Relaxed surfaces of Pb4Sn2Sb2O13 (C2221)

Miller indices refer to the conventional cell with roughly a = 10.6 Å, b = 10.6 Å, c = 10.6 Å. A slab's termination, or an adsorbate's site, needn't be the most stable one. Unless it was free, the lattice is the bulk crystal's, which may come from another functional.

A (110) slab (52 O, 16 Pb, 8 Sb and 8 Sn atoms), relaxed in r2SCAN:
84
Lattice="7.4964 0 0 0 10.618 0 0 0 30.2709" pbc="T T F"
O 4.337 0.463 6.885
O 7.27 0.152 7.427
Pb 2.204 1.411 7.452
Sb 5.761 1.29 7.807
O 7.01 2.812 7.889
O 4.193 2.69 8.16
O 1.912 3.484 9.155
Pb 0.04 9.314 9.252
O 1.978 0.01 9.458
Sn 7.399 3.874 9.538
O 5.521 4.777 9.488
O 1.884 7.635 9.485
Pb 3.63 9.011 9.546
O 5.582 0.56 9.572
Sb 3.795 3.867 9.648
O 0.302 5.356 10.823
O 3.3 5.26 10.922
O 7.115 2.604 11.027
O 4.131 2.642 11.082
Sn 1.822 6.691 11.271
Pb 5.768 6.651 11.254
Pb 1.826 1.111 11.442
Sn 5.642 1.247 11.462
O 7.193 10.567 11.745
O 3.335 8.022 11.778
O 4.125 10.552 11.841
O 0.263 7.833 11.857
Pb 3.687 4.032 13.245
O 5.627 5.289 13.217
O 1.927 5.884 13.239
Pb 7.46 3.905 13.262
Sb 3.739 9.25 13.267
Sn 7.481 9.244 13.258
O 1.915 10 13.29
O 5.636 2.055 13.352
O 5.552 8.492 13.355
O 3.297 7.933 14.705
O 0.401 7.91 14.766
O 4.163 10.585 14.755
O 7.097 10.602 14.798
Sb 1.852 6.598 15.084
Pb 5.66 6.642 15.088
Pb 1.832 1.333 15.183
Sb 5.641 1.289 15.187
O 7.091 2.601 15.505
O 0.395 5.293 15.473
O 3.329 5.276 15.516
O 4.195 2.624 15.566
O 1.94 3.183 16.916
O 1.856 7.364 16.918
O 5.565 0.575 17.032
Sn 0.012 3.935 17.013
Sb 3.753 3.941 17.003
O 5.578 4.691 16.98
Pb 0.032 9.214 17.009
Pb 3.805 9.341 17.026
O 1.865 10.598 17.054
O 7.229 2.524 18.414
O 3.367 5.243 18.43
O 4.158 2.713 18.493
O 0.3 5.258 18.526
Pb 5.666 6.42 18.829
Sn 1.851 6.556 18.809
Pb 1.724 1.342 19.017
Sn 5.67 1.382 19
O 0.377 7.913 19.243
O 3.361 7.951 19.189
O 4.193 10.569 19.349
O 7.191 0.047 19.447
Sb 3.698 9.176 20.623
Pb 3.862 3.702 20.725
O 1.91 5.869 20.699
Sn 0.093 9.183 20.733
O 5.608 2.326 20.785
O 5.514 5.319 20.813
O 1.971 10.086 20.783
Pb 7.452 4.005 21.019
O 5.58 8.793 21.116
O 3.3 7.999 22.111
O 0.482 8.121 22.381
Sb 1.731 6.599 22.464
O 0.222 5.461 22.843
Pb 5.288 6.72 22.818
O 3.155 5.772 23.386

A (111) slab (52 O, 16 Pb, 8 Sb and 8 Sn atoms), relaxed in r2SCAN with the first 36 atoms held:
84
Lattice="7.4964 0 0 0.0014 12.9976 0 0 0 26.6754" pbc="T T F"
Pb 1.794 1.095 11.427
Sn 5.633 1.116 11.393
Sb 3.75 4.352 11.401
Sn 7.489 4.351 11.405
Sb 1.862 7.615 11.395
Pb 5.688 7.622 11.399
Sn 0.003 10.865 11.383
Sb 3.742 10.862 11.385
O 5.567 5 11.798
O 0.4 8.893 11.782
O 3.309 8.946 11.804
O 7.138 2.401 11.87
O 4.17 2.474 11.865
O 1.925 11.453 11.863
O 3.346 4.55 13.346
O 1.893 7.198 13.334
O 4.175 11.11 13.341
O 5.597 0.638 13.421
O 0.324 4.552 13.425
O 7.105 11.132 13.393
Pb 0.032 2.239 14.391
Pb 3.749 2.228 14.395
Pb 5.697 5.472 14.432
Sn 1.858 5.448 14.463
Pb 3.741 8.649 14.505
Pb 7.459 8.649 14.518
Sb 5.63 11.948 14.463
Pb 1.805 11.954 14.468
O 5.641 3.296 15.205
O 1.849 9.769 15.241
O 0.353 6.327 15.513
O 5.58 10.28 15.51
O 7.092 12.74 15.537
O 1.91 3.72 15.596
O 3.321 6.347 15.584
O 4.183 12.779 15.58
O 5.288 4.67 7.192
O 0.257 8.81 7.348
O 7.136 2.392 7.405
O 1.869 11.598 7.374
O 3.511 8.785 7.453
Pb 5.529 9.621 8.133
Pb 3.876 6.352 8.204
Pb 0.238 6.791 8.201
Sn 1.868 9.732 8.227
Pb 1.567 3.107 8.252
Pb 0.024 12.661 8.268
Pb 3.579 12.722 8.335
Sb 5.77 3.321 8.429
O 5.697 7.513 9.11
O 1.785 0.994 9.187
O 5.392 1.689 9.401
O 7.244 4.106 9.424
O 0.401 10.652 9.431
O 4.257 4.204 9.51
O 1.805 8.006 9.486
O 3.345 10.693 9.477
O 7.153 12.842 10.941
O 1.928 3.713 10.954
O 3.315 6.285 11.011
O 5.565 10.193 11.021
O 4.131 12.768 10.973
O 0.385 6.329 11.052
O 5.608 5.773 16.99
O 4.053 8.554 17.001
O 7.033 8.461 17.372
O 1.908 12.449 17.368
O 3.276 1.916 17.496
O 0.428 1.958 17.535
Sb 1.839 3.349 17.474
Sn 7.479 6.479 17.45
Sn 5.561 9.845 17.479
Sb 3.801 12.967 17.476
Sn 7.405 12.957 17.502
Sb 3.74 6.574 17.586
Pb 5.579 3.43 17.705
Pb 1.81 9.608 17.758
O 1.827 7.149 17.947
O 5.547 0.658 18.02
O 0.39 4.547 18.047
O 3.281 4.548 17.974
O 7.07 11.077 18.086
O 4.117 11.151 18.111
O 4.522 6.932 19.218
